Relaxed structures from a DFT study of interstitial H near the interface of Al2O3 on Al0.25Ga0.75N(0001)

They can include metastable forms and reference structures, such as a clean host or a free molecule. Learned potentials proposed many of the starting structures, and made any amorphous part.

A periodic cell (Al71Ga56H5N75O79, charge -1), relaxed in r2SCAN:
286
Lattice="11.4785 0 0 -0.4415 11.47 0 -0.3357 -0.4538 23.5157" pbc="T T T"
N 3.49 0.881 0.007
N 5.577 3.173 0.027
N 8.72 2.393 0.143
N 2.528 3.996 0.118
N 10.947 4.791 0.107
N 7.843 5.489 0.063
N 0.798 10.085 0.051
N 0.352 1.679 0.185
N 4.711 6.285 0.195
N 6.919 8.587 0.177
N 3.948 9.322 0.249
N 6.533 0.159 0.303
N 1.734 7.076 0.266
N 10.039 7.837 0.318
N 9.108 10.915 0.322
Al 5.173 1.453 0.723
Ga 2.178 2.174 0.718
Ga 10.472 3.002 0.746
Ga 7.348 3.714 0.691
Ga 4.322 4.459 0.764
Ga 1.216 5.251 0.803
Ga 9.57 5.995 0.813
Ga 6.538 6.757 0.781
Al 3.484 7.566 0.84
Ga 0.353 8.346 0.846
Ga 2.563 10.618 0.753
Ga 10.952 11.335 0.799
Al 8.278 0.715 0.876
Ga 8.665 9.083 0.895
Al 5.666 9.832 0.856
N 8.23 0.681 2.749
N 5.168 1.388 2.659
N 2.15 2.165 2.684
N 10.509 2.966 2.693
N 7.394 3.718 2.686
N 4.318 4.483 2.717
N 6.52 6.79 2.731
N 3.393 7.548 2.722
N 5.661 9.888 2.736
N 2.549 10.662 2.706
N 10.94 11.365 2.734
N 1.232 5.302 2.75
N 9.61 6.006 2.763
N 0.39 8.299 2.781
N 8.72 9.077 2.805
Al 6.495 0.179 3.342
Al 3.44 0.927 3.327
Ga 0.36 1.693 3.345
Ga 5.635 3.183 3.327
Ga 2.546 3.976 3.333
Ga 3.869 9.354 3.336
Ga 8.734 2.468 3.361
Ga 10.947 4.736 3.388
Ga 7.83 5.494 3.364
Ga 4.749 6.276 3.353
Al 1.677 7.041 3.378
Ga 10.069 7.8 3.388
Ga 6.948 8.572 3.405
Ga 0.804 10.109 3.386
Ga 9.149 10.883 3.378
N 6.508 0.173 5.239
N 3.402 0.891 5.23
N 0.312 1.715 5.286
N 8.79 2.466 5.316
N 5.645 3.201 5.282
N 2.548 3.988 5.272
N 10.93 4.691 5.345
N 7.813 5.533 5.314
N 4.797 6.306 5.305
N 1.661 7.037 5.272
N 10.038 7.831 5.334
N 3.846 9.371 5.273
N 0.823 10.123 5.318
N 9.143 10.822 5.314
N 6.985 8.548 5.35
Ga 11.364 -0.093 5.923
Ga 8.275 0.67 5.928
Ga 5.156 1.417 5.927
Ga 2.1 2.199 5.923
Ga 7.418 3.718 5.928
Ga 4.321 4.498 5.893
Ga 9.612 6.015 5.93
Al 6.53 6.794 5.912
Ga 3.428 7.575 5.917
Al 8.729 9.074 5.928
Ga 5.629 9.859 5.916
Al 2.557 10.619 5.904
Al 10.519 2.935 5.974
Ga 1.226 5.254 5.955
Ga 0.351 8.338 5.96
N 11.32 -0.084 7.831
N 4.287 4.496 7.832
N 6.539 6.792 7.798
N 8.742 9.071 7.821
N 2.615 10.557 7.766
N 8.259 0.7 7.884
N 5.124 1.429 7.872
N 2.079 2.301 7.852
N 10.533 2.864 7.881
N 7.448 3.683 7.879
N 1.256 5.244 7.928
N 9.631 6 7.869
N 3.442 7.607 7.869
N 0.357 8.35 7.903
N 5.596 9.86 7.863
Ga 5.624 3.209 8.444
Ga 4.765 6.29 8.416
Ga 6.964 8.602 8.441
Ga 6.477 0.192 8.503
Ga 3.283 0.887 8.55
Al 8.774 2.43 8.468
Al 2.58 3.983 8.466
Ga 10.921 4.685 8.504
Ga 7.85 5.51 8.467
Ga 1.672 7.073 8.51
Ga 10.077 7.793 8.505
Al 3.863 9.366 8.461
Ga 9.165 10.868 8.479
Al 0.439 1.569 8.584
Ga 0.824 10.21 8.563
H 1.635 0.414 9.191
N 4.771 6.274 10.339
N 8.778 2.464 10.358
N 5.616 3.27 10.387
N 2.657 3.969 10.39
N 7.816 5.532 10.42
N 6.943 8.688 10.38
N 3.859 9.409 10.37
N 9.227 10.876 10.437
N 6.481 0.196 10.472
N 10.877 4.697 10.485
N 1.697 7.013 10.491
N 10.062 7.75 10.458
N 3.428 0.894 10.552
N 0.282 1.703 10.569
N 0.851 10.002 10.559
Ga 7.412 3.712 10.918
Ga 1.239 5.185 10.889
Al 4.385 4.554 10.983
Ga 6.507 6.858 10.957
Ga 3.494 7.593 10.972
Ga 8.757 9.105 10.992
Al 5.6 9.902 10.986
Ga 8.298 0.673 11.061
Ga 5.158 1.513 11.051
Ga 2.094 2.206 11.073
Al 10.452 2.939 11.062
Al 2.555 10.598 11.128
Ga -0.043 -0.184 11.191
Ga 9.544 6.006 11.167
Ga 0.342 8.24 11.153
H 8.329 0.686 12.599
O 4.742 4.763 12.75
O 1.158 4.983 12.731
O 6.599 7.329 12.731
O 5.343 9.89 12.733
O 7.354 3.384 12.766
O 3.869 7.467 12.785
O 9.067 8.963 12.826
O 4.774 2.03 12.886
O 10.408 2.991 12.897
O 2.596 10.776 12.937
O 1.896 2.425 13.011
O 9.006 6.107 13.012
O -0.253 10.736 13.017
O 0.226 7.872 13.07
Al 5.709 3.405 13.632
Al 8.158 7.646 13.551
Al 0.535 3.539 13.666
Al 5.319 8.274 13.693
Al 8.773 2.857 13.76
Al 3.982 6.019 13.808
Al 0.833 6.369 13.787
Al 4.182 10.719 13.834
Al 10.576 9.2 13.94
Al 3.347 2.174 13.996
Al 1.15 11.161 14.193
O 8.694 1.284 14.635
O -0.367 5.382 14.627
O 2.399 6.166 14.668
O 5.555 0.38 14.829
Al 9.331 5.706 14.795
O 6.963 8.553 14.76
O 4.149 3.566 14.854
O 5.1 6.759 14.923
O 4.246 9.29 14.871
O 3.106 0.71 15.02
O 9.581 7.601 15
O 0.448 0.81 15.068
O 6.688 2.912 15.102
O 9.035 3.953 15.075
O 0.764 9.661 15.138
O 9.48 10.19 15.127
Al 10.176 0.444 15.257
Al 7.048 1.085 15.44
O 0.851 3.362 15.41
O 7.522 5.843 15.538
Al 8.005 9.538 15.844
Al 6.506 7.228 16.011
Al 7.503 4.135 16.195
Al -0.124 4.741 16.338
Al 4.511 0.753 16.358
Al 2.347 6.344 16.435
O 7.271 11.006 16.416
Al 0.556 1.93 16.557
Al 4.357 3.87 16.595
Al 4.027 9.022 16.559
O 2.51 8.094 16.747
O 10.313 1.271 16.788
O 9.741 5.696 16.842
Al 0.993 9.12 16.782
O 0.743 6.119 16.925
Al 9.64 7.476 16.91
O 6.15 1.336 17.046
O 7.981 8.173 16.994
O 3.822 2.274 17.14
O 5.935 4.423 17.245
O 5.307 7.939 17.225
O 3.276 5.12 17.304
O 10.811 8.772 17.306
O 3.952 10.655 17.3
O -0.214 3.405 17.556
O 8.488 3.696 17.681
Al 7.163 0.286 17.936
O 1.511 1.324 17.999
Al 9.612 2.379 17.955
O 1.574 9.81 18.369
Al 9.077 5.246 18.565
O 8.485 1.105 18.657
Al 3.27 2.235 18.817
O 9.724 7.131 18.883
Al 5.066 7.576 18.946
Al 10.271 9.193 18.983
Al 1.518 -0.084 19.104
Al 5.891 4.543 19.066
O 5.899 10.7 19.09
O 2.102 3.591 19.209
Al 2.924 5.218 19.246
O 8.677 10.018 19.204
Al 4.082 10.568 19.214
O -0.634 10.912 19.184
Al 0.276 3.359 19.336
O 4.648 5.915 19.317
O 3.745 8.727 19.264
O 1.693 6.562 19.373
O 3.401 0.525 19.471
O 10.558 2.054 19.487
O 4.787 3.187 19.535
O 10.642 4.842 19.5
Al 1.949 8.365 19.528
Al 9.845 0.383 19.563
O 7.529 5.125 19.58
Al -0.176 6.572 19.692
Al 7.105 9.594 19.716
O 6.498 7.999 19.801
O 0.126 8.428 19.956
O 1.58 -0.346 21.018
O 6.708 1.984 21.209
O 0.542 3.52 21.217
O 3.039 5.032 21.174
O 3.984 10.527 21.189
O 9.287 0.518 21.288
O 2.05 8.588 21.346
O 3.396 2.199 21.424
Al 5.222 2.843 21.424
O 5.791 4.671 21.416
Al 3.18 0.372 21.549
O 8.929 3.759 21.466
Al 7.587 5.04 21.519
O 10.821 6.284 21.457
O 7.225 9.669 21.488
O 8.016 6.836 21.602
O 4.819 7.553 21.59
O 10.011 9.189 21.608
Al 0.471 9.513 21.624
Al 10.588 4.46 21.71
Al 8.326 2.03 21.765
Al 2.233 3.55 21.756
Al 4.465 5.806 21.846
Al 6.621 7.984 21.753
Al 3.671 8.918 21.904
Al 9.626 7.452 22.01
Al 8.737 10.386 22.022
H 0.011 1.204 22.679
H 6.225 -0.312 22.793
H 1.362 6.642 22.761

A periodic cell (Al71Ga56H5N75O79, charge -1), relaxed in r2SCAN:
286
Lattice="11.4785 0 0 -0.4415 11.47 0 -0.3357 -0.4538 23.5157" pbc="T T T"
N 3.493 0.89 0.01
N 5.579 3.182 0.025
N 8.727 2.401 0.143
N 2.531 4 0.117
N 10.952 4.797 0.107
N 7.848 5.497 0.058
N 0.801 10.095 0.056
N 0.359 1.684 0.197
N 4.712 6.294 0.195
N 6.923 8.598 0.176
N 3.95 9.333 0.249
N 6.539 0.171 0.307
N 1.734 7.084 0.27
N 10.042 7.848 0.317
N 9.118 10.924 0.322
Al 5.175 1.464 0.724
Ga 2.183 2.181 0.73
Ga 7.352 3.721 0.684
Ga 10.478 3.009 0.75
Ga 4.323 4.467 0.764
Ga 1.222 5.255 0.803
Ga 9.575 6.004 0.807
Ga 6.541 6.766 0.775
Al 3.486 7.576 0.839
Ga 2.566 10.628 0.759
Ga 10.958 11.342 0.812
Al 8.289 0.723 0.876
Ga 0.354 8.357 0.85
Ga 8.669 9.095 0.897
Al 5.668 9.842 0.855
N 8.246 0.687 2.748
N 5.168 1.402 2.661
N 2.154 2.17 2.701
N 10.517 2.972 2.7
N 7.396 3.725 2.675
N 4.314 4.492 2.715
N 1.239 5.302 2.749
N 6.524 6.8 2.721
N 3.392 7.561 2.72
N 5.662 9.901 2.734
N 2.55 10.674 2.713
N 9.616 6.018 2.754
N 0.389 8.313 2.785
N 8.725 9.095 2.807
N 10.949 11.373 2.751
Al 6.505 0.197 3.327
Al 3.445 0.932 3.344
Ga 5.636 3.2 3.325
Ga 7.835 5.502 3.347
Ga 4.75 6.286 3.345
Ga 3.868 9.368 3.34
Ga 0.366 1.7 3.361
Ga 8.735 2.478 3.355
Ga 2.551 3.979 3.351
Ga 10.95 4.749 3.382
Al 1.674 7.046 3.365
Ga 10.065 7.812 3.389
Ga 6.951 8.583 3.399
Ga 0.812 10.118 3.407
Ga 9.162 10.892 3.401
N 6.529 0.211 5.212
N 1.641 7.031 5.248
N 3.411 0.891 5.259
N 0.317 1.721 5.316
N 8.79 2.481 5.308
N 5.644 3.228 5.278
N 2.549 3.979 5.299
N 10.928 4.705 5.336
N 7.821 5.539 5.287
N 4.794 6.321 5.287
N 10.025 7.844 5.335
N 6.985 8.565 5.335
N 3.844 9.387 5.276
N 0.836 10.126 5.35
N 9.173 10.836 5.35
Ga 8.288 0.686 5.928
Ga 5.181 1.442 5.908
Ga 7.418 3.738 5.92
Ga 4.325 4.528 5.916
Ga 9.605 6.027 5.923
Al 6.537 6.801 5.89
Ga 3.41 7.579 5.89
Ga 0.341 8.326 5.945
Ga 5.639 9.896 5.885
Ga -0.084 -0.086 5.972
Ga 2.107 2.19 5.955
Al 10.509 2.958 5.951
Ga 1.223 5.255 5.952
Al 8.716 9.085 5.955
Al 2.571 10.619 5.954
N 6.582 6.761 7.744
N 4.277 4.537 7.848
N 3.34 7.599 7.799
N 8.714 9.094 7.845
N 5.614 9.992 7.786
N -0.046 -0.057 7.927
N 8.31 0.724 7.884
N 5.162 1.484 7.856
N 2.072 2.224 7.93
N 10.508 2.904 7.86
N 7.449 3.694 7.871
N 1.245 5.212 7.926
N 9.631 6.01 7.864
N 0.322 8.321 7.891
N 2.613 10.572 7.851
Ga 5.622 3.273 8.443
Ga 6.516 0.234 8.487
Ga 3.413 0.898 8.511
Al 0.341 1.686 8.542
Al 8.761 2.455 8.467
Al 2.59 3.978 8.48
Ga 10.912 4.719 8.506
Ga 7.849 5.521 8.458
Ga 4.776 6.419 8.451
Ga 1.652 7.048 8.494
Ga 10.029 7.807 8.508
Ga 6.838 8.606 8.477
Al 3.978 9.279 8.518
Ga 0.843 10.088 8.538
Ga 9.192 10.87 8.5
H 5.182 8.14 9.09
N 8.782 2.478 10.354
N 5.61 3.27 10.389
N 2.651 3.98 10.397
N 7.814 5.546 10.417
N 4.758 6.243 10.384
N 6.986 8.723 10.434
N 3.829 9.453 10.438
N 6.467 0.209 10.462
N 3.369 0.901 10.491
N 0.307 1.691 10.497
N 10.88 4.702 10.483
N 1.701 7.034 10.481
N 10.073 7.765 10.462
N 0.848 10.055 10.514
N 9.225 10.9 10.453
Ga 7.408 3.727 10.919
Ga 1.241 5.209 10.888
Ga 5.131 1.512 11.025
Al 10.463 2.937 11.046
Al 4.38 4.547 11.004
Ga 6.496 6.883 10.958
Ga 3.513 7.61 10.98
Ga 8.77 9.123 11.013
Al 5.601 9.907 11.002
Ga 8.282 0.69 11.061
Ga 2.088 2.235 11.059
Ga 0.351 8.261 11.138
Al 2.543 10.62 11.134
Ga -0.056 -0.173 11.182
Ga 9.541 6.018 11.165
H 8.315 0.712 12.598
O 1.163 4.992 12.725
O 6.601 7.322 12.746
O 7.346 3.377 12.762
O 4.734 4.751 12.774
O 3.873 7.483 12.8
O 9.087 8.968 12.843
O 5.366 9.907 12.752
O 4.747 2.02 12.86
O 10.417 2.977 12.878
O 2.595 10.818 12.94
O 1.88 2.423 12.995
O 9.015 6.113 13.011
O -0.238 10.742 13.001
O 0.246 7.888 13.058
Al 5.698 3.388 13.631
Al 8.164 7.651 13.552
Al 8.771 2.852 13.748
Al 0.53 3.555 13.665
Al 5.329 8.284 13.7
Al 3.992 6.033 13.81
Al 0.841 6.378 13.781
Al 4.188 10.725 13.831
Al 10.588 9.206 13.945
Al 3.33 2.167 13.991
Al 1.149 11.176 14.196
O 8.691 1.285 14.635
O -0.358 5.375 14.615
O 2.405 6.168 14.665
O 5.538 0.401 14.829
Al 9.338 5.707 14.792
O 6.971 8.558 14.765
O 4.148 3.533 14.86
O 5.102 6.766 14.938
O 4.248 9.302 14.874
O 3.083 0.723 15.037
O 9.599 7.599 15.002
O 0.436 0.817 15.062
O 6.689 2.914 15.097
O 9.036 3.953 15.059
O 0.763 9.669 15.134
O 9.486 10.195 15.133
Al 10.169 0.449 15.262
Al 7.042 1.09 15.441
O 0.859 3.362 15.406
O 7.53 5.848 15.54
Al 8.009 9.543 15.849
Al 6.514 7.232 16.016
Al 7.505 4.138 16.187
Al -0.113 4.745 16.335
Al 4.501 0.764 16.362
Al 2.356 6.351 16.431
O 7.267 11.011 16.415
Al 0.557 1.932 16.555
Al 4.356 3.868 16.595
Al 4.033 9.031 16.561
O 2.516 8.102 16.744
O 10.313 1.277 16.791
O 9.752 5.695 16.835
Al 0.997 9.126 16.779
O 0.749 6.13 16.913
Al 9.65 7.477 16.907
O 6.148 1.343 17.046
O 7.991 8.175 16.995
O 3.821 2.278 17.155
O 5.936 4.424 17.24
O 5.315 7.952 17.23
O 3.277 5.123 17.301
O 10.817 8.777 17.305
O 3.952 10.664 17.303
O -0.208 3.41 17.553
O 8.491 3.703 17.674
Al 7.162 0.293 17.936
O 1.505 1.327 17.999
Al 9.612 2.386 17.955
O 1.576 9.815 18.369
Al 9.083 5.251 18.56
O 8.485 1.111 18.657
Al 3.282 2.244 18.834
O 9.729 7.13 18.877
Al 5.069 7.584 18.948
Al 10.274 9.2 18.98
Al 1.519 -0.078 19.103
Al 5.895 4.55 19.06
O 5.901 10.708 19.093
O 2.107 3.597 19.212
Al 2.927 5.226 19.244
O 8.68 10.023 19.201
Al 4.084 10.574 19.215
O -0.632 10.918 19.186
Al 0.28 3.362 19.334
O 4.652 5.922 19.313
O 3.746 8.734 19.267
O 1.695 6.568 19.37
O 3.401 0.53 19.473
O 10.558 2.062 19.486
O 4.795 3.194 19.54
O 10.647 4.845 19.498
Al 1.95 8.372 19.527
Al 9.847 0.389 19.561
O 7.533 5.13 19.576
Al -0.174 6.576 19.691
Al 7.109 9.603 19.717
O 6.501 8.009 19.804
O 0.127 8.432 19.954
O 1.581 -0.338 21.02
O 6.714 1.992 21.213
O 0.545 3.523 21.216
O 3.041 5.038 21.174
O 3.985 10.534 21.191
O 9.292 0.525 21.287
O 2.05 8.595 21.346
O 3.399 2.206 21.42
Al 5.228 2.853 21.427
O 5.795 4.681 21.417
O 8.933 3.766 21.464
Al 7.591 5.049 21.516
O 10.822 6.289 21.456
O 7.232 9.678 21.489
Al 3.181 0.379 21.551
O 8.02 6.845 21.6
O 4.821 7.561 21.59
O 10.017 9.197 21.608
Al 0.473 9.521 21.627
Al 10.591 4.465 21.709
Al 8.333 2.037 21.765
Al 2.235 3.556 21.755
Al 4.467 5.814 21.846
Al 6.625 7.993 21.753
Al 3.672 8.926 21.904
Al 9.63 7.459 22.009
Al 8.745 10.395 22.023
H 0.02 1.206 22.691
H 6.231 -0.298 22.797
H 1.359 6.65 22.765

A periodic cell (Al71Ga56H5N75O79, charge +1), relaxed in HSE06:
286
Lattice="11.4785 0 0 -0.4415 11.47 0 -0.3357 -0.4538 23.5157" pbc="T T T"
N 3.474 0.891 0.015
N 5.56 3.184 0.046
N 2.513 4.003 0.118
N 10.933 4.798 0.118
N 7.825 5.499 0.072
N 0.785 10.096 0.065
N 0.339 1.687 0.207
N 8.706 2.403 0.159
N 4.694 6.295 0.206
N 6.903 8.6 0.19
N 6.518 0.169 0.325
N 1.717 7.086 0.282
N 10.022 7.85 0.329
N 3.93 9.335 0.253
N 9.098 10.928 0.331
Al 5.156 1.463 0.727
Ga 2.165 2.184 0.72
Ga 7.331 3.723 0.687
Ga 10.458 3.01 0.753
Ga 4.303 4.468 0.764
Ga 1.205 5.258 0.801
Ga 9.553 6.005 0.806
Ga 6.521 6.769 0.777
Al 3.469 7.578 0.844
Ga 0.338 8.357 0.849
Ga 2.549 10.629 0.755
Ga 10.939 11.344 0.808
Al 8.265 0.723 0.885
Ga 8.649 9.1 0.898
Al 5.647 9.841 0.862
N 5.15 1.396 2.678
N 2.132 2.172 2.699
N 10.493 2.971 2.712
N 7.378 3.727 2.693
N 4.294 4.492 2.727
N 6.502 6.8 2.737
N 3.378 7.562 2.733
N 2.53 10.671 2.72
N 8.221 0.685 2.768
N 1.219 5.303 2.757
N 9.591 6.015 2.764
N 0.373 8.309 2.793
N 8.704 9.094 2.82
N 5.639 9.894 2.752
N 10.926 11.373 2.756
Al 6.481 0.185 3.337
Al 3.42 0.933 3.329
Ga 0.345 1.7 3.348
Ga 5.617 3.197 3.313
Ga 2.528 3.978 3.337
Ga 4.732 6.285 3.344
Ga 3.845 9.367 3.338
Ga 8.714 2.478 3.353
Ga 10.929 4.749 3.374
Ga 7.811 5.505 3.351
Al 1.661 7.045 3.367
Ga 10.049 7.807 3.374
Ga 6.932 8.579 3.398
Ga 0.789 10.117 3.39
Ga 9.142 10.892 3.391
N 6.503 0.179 5.25
N 3.382 0.897 5.251
N 0.292 1.722 5.314
N 8.762 2.473 5.327
N 5.625 3.216 5.28
N 2.524 3.976 5.295
N 10.907 4.705 5.34
N 7.791 5.542 5.312
N 4.775 6.314 5.307
N 1.644 7.034 5.27
N 10.015 7.836 5.331
N 3.817 9.385 5.294
N 0.804 10.126 5.34
N 6.968 8.56 5.356
N 9.151 10.84 5.357
Ga 11.375 -0.08 5.948
Ga 8.266 0.679 5.921
Ga 5.149 1.433 5.883
Ga 2.077 2.194 5.935
Al 10.488 2.959 5.939
Ga 7.393 3.736 5.909
Ga 4.298 4.508 5.88
Ga 1.203 5.253 5.939
Ga 9.585 6.024 5.911
Al 6.509 6.803 5.901
Ga 3.408 7.578 5.902
Ga 0.328 8.325 5.925
Al 8.715 9.079 5.919
Ga 5.608 9.86 5.894
Al 2.53 10.63 5.912
N 5.13 1.449 7.843
N 4.251 4.494 7.826
N 6.515 6.804 7.795
N 8.735 9.088 7.825
N 2.547 10.606 7.817
N -0.071 -0.053 7.918
N 8.264 0.7 7.927
N 2.037 2.227 7.919
N 10.481 2.904 7.862
N 7.419 3.701 7.876
N 1.233 5.223 7.922
N 9.6 6.007 7.859
N 3.413 7.616 7.86
N 0.33 8.312 7.879
N 5.56 9.865 7.852
Ga 6.441 0.178 8.447
Al 8.738 2.468 8.432
Ga 5.603 3.239 8.427
Ga 4.738 6.295 8.405
Ga 6.94 8.611 8.426
Ga 3.366 0.92 8.498
Al 0.316 1.689 8.537
Al 2.554 3.969 8.471
Ga 10.894 4.723 8.497
Ga 7.824 5.528 8.461
Ga 1.662 7.049 8.494
Ga 10.046 7.782 8.495
Al 3.828 9.368 8.451
Ga 0.795 10.087 8.524
Ga 9.202 10.857 8.46
N 4.753 6.276 10.329
N 3.826 9.408 10.349
N 8.76 2.454 10.37
N 5.585 3.268 10.367
N 2.637 3.978 10.385
N 7.797 5.534 10.417
N 10.045 7.754 10.444
N 6.918 8.702 10.364
N 6.424 0.2 10.456
N 3.347 0.887 10.471
N 0.286 1.678 10.495
N 10.854 4.695 10.472
N 1.675 7.027 10.47
N 0.826 10.04 10.492
N 9.201 10.876 10.461
Ga 8.246 0.656 10.697
Ga 7.371 3.728 10.915
Ga 1.219 5.2 10.882
Ga 5.083 1.527 11.02
Al 4.365 4.562 10.985
Ga 6.482 6.865 10.959
Ga 3.473 7.59 10.963
Ga 8.727 9.078 10.999
Al 5.55 9.882 10.973
Ga 2.071 2.233 11.066
Al 10.462 2.937 11.053
Ga 0.324 8.249 11.14
Al 2.53 10.594 11.099
Ga -0.052 -0.179 11.187
Ga 9.524 6.008 11.179
O 7.33 3.315 12.727
O 1.153 4.998 12.71
O 6.592 7.369 12.715
O 5.298 9.931 12.714
H 7.148 11.109 12.662
O 4.727 2.015 12.836
O 4.741 4.757 12.751
O 3.876 7.489 12.761
O 9.065 8.948 12.813
H 8.245 -0.055 12.878
O 10.395 2.993 12.868
O 2.559 10.772 12.889
O 1.871 2.435 12.986
O 8.987 6.103 13.012
O 0.229 7.871 13.037
O -0.268 10.734 12.986
Al 5.685 3.369 13.632
Al 8.148 7.644 13.561
Al 0.508 3.584 13.67
Al 5.311 8.314 13.694
Al 8.751 2.905 13.767
Al 4.002 6.052 13.787
Al 0.842 6.377 13.783
Al 4.122 10.763 13.847
Al 3.317 2.154 13.981
Al 10.571 9.175 13.953
Al 1.13 11.133 14.179
O 8.702 1.254 14.463
O -0.364 5.354 14.584
O 2.42 6.167 14.636
O 6.966 8.582 14.745
O 5.571 0.408 14.795
O 4.174 3.497 14.847
Al 9.339 5.724 14.813
O 5.108 6.799 14.902
O 4.238 9.323 14.862
O 3.139 0.646 14.956
O 9.597 7.616 14.981
O 0.462 0.794 15.064
O 6.743 2.915 15.064
O 9.038 3.972 15.075
O 0.73 9.63 15.108
O 9.477 10.209 15.089
Al 10.18 0.462 15.208
Al 7.07 1.088 15.411
O 0.851 3.358 15.394
O 7.52 5.867 15.528
Al 8.018 9.555 15.831
Al 6.51 7.257 16.005
Al 7.5 4.157 16.196
Al -0.115 4.753 16.326
Al 4.541 0.756 16.351
Al 2.364 6.355 16.409
O 7.306 11.046 16.378
Al 0.54 1.943 16.549
Al 4.346 3.853 16.593
Al 4.027 9.038 16.555
O 10.268 1.35 16.7
O 2.515 8.107 16.715
O 9.749 5.706 16.808
O 0.741 6.166 16.837
Al 0.979 9.1 16.766
Al 9.64 7.483 16.921
O 6.172 1.347 17.011
O 7.983 8.189 16.968
O 3.816 2.253 17.129
O 5.927 4.413 17.224
O 5.307 7.954 17.217
O 3.262 5.11 17.277
O 10.792 8.791 17.298
O 3.962 10.67 17.291
O -0.203 3.426 17.548
O 8.489 3.723 17.672
Al 7.174 0.295 17.916
Al 9.609 2.402 17.942
O 1.493 1.327 17.98
O 1.553 9.805 18.349
O 8.496 1.112 18.632
Al 9.073 5.258 18.566
Al 3.261 2.239 18.811
O 9.713 7.117 18.855
Al 5.055 7.593 18.942
Al 10.273 9.23 18.975
Al 1.514 -0.08 19.088
Al 5.878 4.554 19.053
O 5.901 10.72 19.073
O 2.098 3.595 19.209
Al 2.914 5.226 19.244
O 8.673 10.028 19.219
Al 4.08 10.578 19.212
O -0.644 10.94 19.173
Al 0.27 3.376 19.335
O 4.635 5.927 19.29
O 1.669 6.57 19.348
O 3.729 8.742 19.252
O 3.383 0.528 19.46
O 10.553 2.071 19.465
O 4.775 3.199 19.522
O 10.635 4.852 19.493
Al 1.931 8.375 19.523
Al 9.838 0.406 19.57
O 7.514 5.13 19.575
Al -0.198 6.583 19.698
Al 7.097 9.618 19.73
O 6.476 8.029 19.809
O 0.103 8.437 19.952
O 1.571 -0.344 21.011
O 6.696 2.009 21.224
O 0.531 3.537 21.215
O 3.029 5.043 21.169
O 3.969 10.535 21.184
O 9.274 0.537 21.292
O 2.032 8.592 21.341
O 3.39 2.206 21.422
Al 5.207 2.86 21.416
O 5.772 4.684 21.419
Al 3.166 0.378 21.545
O 8.916 3.772 21.477
Al 7.57 5.05 21.515
O 10.791 6.293 21.457
O 7.217 9.683 21.5
O 7.995 6.848 21.609
O 4.803 7.562 21.597
O 10.005 9.203 21.625
Al 0.459 9.524 21.628
Al 2.224 3.559 21.748
Al 10.574 4.469 21.716
Al 8.31 2.045 21.778
Al 6.604 7.999 21.756
Al 4.449 5.817 21.854
Al 3.653 8.928 21.901
Al 9.606 7.466 22.017
Al 8.729 10.402 22.026
H -0.006 1.211 22.703
H 6.213 -0.306 22.817
H 1.351 6.656 22.779
